Relaxed structures: Pm-3m KZnF3(100) on Pm-3m BaZrO3(100)

1 cell of KZnF3(100) on 1 of BaZrO3(100), with [001] along [010]; the film is strained by +4.0% and +4.0% in the plane and −2.4% along its normal. The learned potential PET-MAD placed the film on the substrate, for up to three pairs of terminations. DFT then relaxed up to 6 Å on each side of the interface, with the rest of the substrate held and the rest of the film rigid, and the same atoms of each slab alone.

The interface (5 Ba, 15 F, 5 K, 15 O, 5 Zn and 5 Zr atoms), relaxed in r2SCAN+rVV10:
50
Lattice="4.1947 0 0 0 4.1947 0 0 0 51.84" pbc="T T F"
O 0.002 2.095 6.739
O 2.101 4.192 6.74
Zr 2.095 2.093 6.767
O 2.1 2.096 8.749
Ba 4.193 4.192 8.674
O 0.001 2.095 10.86
Zr 2.095 2.096 10.869
O 2.1 4.194 10.861
Ba 0 0 12.944
O 2.097 2.097 12.944
O 2.097 0 15.042
O 0 2.097 15.042
Zr 2.097 2.097 15.042
Ba 0 0 17.139
O 2.097 2.097 17.139
O 2.097 0 19.236
O 0 2.097 19.236
Zr 2.097 2.097 19.236
Ba 0.001 0.001 21.324
O 2.098 2.097 21.331
O 2.098 0 23.428
O 0.001 2.097 23.428
Zr 2.099 2.097 23.436
Ba 0.002 0.001 25.488
O 2.098 2.098 25.502
Zn 2.1 2.098 27.409
F 2.1 0.001 27.516
F 0.003 2.098 27.516
F 2.101 2.098 29.396
K 0.006 0.002 29.469
F 2.103 0.002 31.368
F 0.005 2.099 31.368
Zn 2.103 2.099 31.354
K 0.007 0.001 33.318
F 2.104 2.099 33.318
F 2.104 0.001 35.286
F 0.007 2.099 35.286
Zn 2.104 2.099 35.286
K 0.007 0.001 37.254
F 2.104 2.099 37.254
F 2.104 0.001 39.222
F 0.007 2.099 39.222
Zn 2.104 2.099 39.222
K 0.004 4.191 41.133
F 2.104 2.098 41.185
F 2.102 0.001 43.106
F 0.004 2.097 43.106
Zn 2.1 2.097 43.167
K 0.006 4.194 44.874
F 2.1 2.099 45.103

The strained slab of Pm-3m KZnF3(100) alone (15 F, 5 K and 5 Zn atoms), relaxed in r2SCAN+rVV10:
25
Lattice="4.1947 0 0 0 4.1947 0 0 0 30.72" pbc="T T F"
F 2.103 0.002 6.506
F 0.006 2.1 6.507
Zn 2.103 2.099 6.571
K 0.004 0.004 8.435
F 2.104 2.099 8.507
F 2.104 0.003 10.457
F 0.007 2.1 10.457
Zn 2.104 2.1 10.472
K 0.01 0.003 12.427
F 2.107 2.1 12.427
F 2.107 0.003 14.395
F 0.01 2.1 14.395
Zn 2.107 2.1 14.395
K 0.01 0.003 16.363
F 2.107 2.1 16.363
F 2.107 0.003 18.332
F 0.01 2.1 18.332
Zn 2.107 2.1 18.332
K 0.008 4.193 20.242
F 2.107 2.1 20.295
F 2.105 0.003 22.215
F 0.007 2.098 22.215
Zn 2.103 2.099 22.277
K 0.009 0.001 23.983
F 2.103 2.1 24.212

The interface (5 Ba, 15 F, 5 K, 15 O, 5 Zn and 5 Zr atoms), relaxed in r2SCAN+rVV10:
50
Lattice="4.1947 0 0 0 4.1947 0 0 0 51.84" pbc="T T F"
O 2.089 2.092 6.561
Ba 0.007 0.002 6.711
Zr 2.098 2.097 8.602
O 4.193 2.091 8.628
O 2.095 4.192 8.628
O 2.097 2.096 10.753
Ba 0 4.194 10.776
O 2.097 0 12.843
O 0 2.097 12.843
Zr 2.097 2.097 12.843
Ba 0 0 14.94
O 2.097 2.097 14.94
O 2.097 0 17.037
O 0 2.097 17.037
Zr 2.097 2.097 17.037
Ba 0 0 19.135
O 2.097 2.097 19.135
O 2.097 0 21.199
O 0.001 2.099 21.248
Zr 2.099 2.093 21.221
O 2.097 2.116 23.332
Ba 0.005 4.165 23.362
O 2.102 0.03 25.161
Zr 2.101 2.038 25.363
O 0.004 2.183 25.596
F 2.101 2.295 27.547
Zn 0.004 2.45 27.603
F 0.006 0.261 27.81
K 2.106 0.288 29.587
F 0.004 2.361 29.564
F 0.006 0.273 31.538
Zn 0.007 2.373 31.525
F 2.104 2.373 31.52
K 2.105 0.273 33.485
F 0.008 2.37 33.485
F 0.008 0.273 35.453
Zn 0.008 2.37 35.453
F 2.105 2.37 35.453
K 2.105 0.273 37.421
F 0.008 2.37 37.421
F 0.008 0.273 39.389
Zn 0.008 2.37 39.389
F 2.105 2.37 39.389
K 2.103 0.268 41.3
F 0.008 2.37 41.353
F 0.006 0.273 43.273
Zn 0.004 2.369 43.334
F 2.102 2.368 43.273
K 2.104 0.271 45.041
F 0.004 2.37 45.27

The interface (5 Ba, 15 F, 5 K, 15 O, 5 Zn and 5 Zr atoms), relaxed in r2SCAN+rVV10:
50
Lattice="4.1947 0 0 0 4.1947 0 0 0 51.84" pbc="T T F"
O 2.089 2.092 6.571
Ba 0.007 0.002 6.721
Zr 2.098 2.097 8.612
O 4.193 2.091 8.638
O 2.095 4.192 8.638
O 2.097 2.096 10.763
Ba 0 4.194 10.785
O 2.097 0 12.852
O 0 2.097 12.852
Zr 2.097 2.097 12.852
Ba 0 0 14.95
O 2.097 2.097 14.95
O 2.097 0 17.047
O 0 2.097 17.047
Zr 2.097 2.097 17.047
Ba 0 0 19.144
O 2.097 2.097 19.144
O 2.099 0 21.235
O 0.001 2.097 21.235
Zr 2.097 2.098 21.231
O 2.098 2.098 23.34
Ba 0 0 23.378
O 2.098 0.001 25.398
O 0.001 2.099 25.398
Zr 2.097 2.098 25.373
K 0 4.189 27.533
F 2.097 2.101 27.551
F 2.097 0.003 29.511
F 0 2.1 29.511
Zn 2.096 2.1 29.517
K 4.191 0.005 31.472
F 2.098 2.1 31.476
F 2.097 0.004 33.434
Zn 2.097 2.101 33.434
F 4.194 2.101 33.434
K 4.194 0.004 35.403
F 2.097 2.101 35.403
F 2.097 0.004 37.371
Zn 2.097 2.101 37.371
F 4.194 2.101 37.371
K 4.194 0.004 39.339
F 2.097 2.101 39.339
F 2.092 0.004 41.298
Zn 2.093 2.102 41.299
F 4.19 2.101 41.3
K 4.188 0.003 43.338
F 2.093 2.1 43.26
Zn 2.088 2.103 45.21
F 2.089 0.007 45.257
F 4.186 2.101 45.255

The strained slab of Pm-3m KZnF3(100) alone (15 F, 5 K and 5 Zn atoms), relaxed in r2SCAN+rVV10:
25
Lattice="4.1947 0 0 0 4.1947 0 0 0 30.72" pbc="T T F"
F 2.092 2.104 6.51
K 4.189 0.003 6.739
Zn 2.091 2.103 8.444
F 2.092 0.007 8.504
F 4.19 2.101 8.504
F 2.094 2.102 10.424
K 4.192 0.005 10.479
F 2.095 0.007 12.388
Zn 2.095 2.104 12.388
F 4.193 2.104 12.388
K 4.193 0.007 14.356
F 2.095 2.104 14.356
F 2.095 0.007 16.324
Zn 2.095 2.104 16.324
F 4.193 2.104 16.324
K 4.193 0.007 18.292
F 2.095 2.104 18.292
F 2.091 0.008 20.252
Zn 2.091 2.105 20.252
F 4.188 2.104 20.254
F 2.091 2.103 22.213
K 4.187 0.006 22.291
F 2.088 0.01 24.21
Zn 2.087 2.106 24.163
F 4.185 2.104 24.208
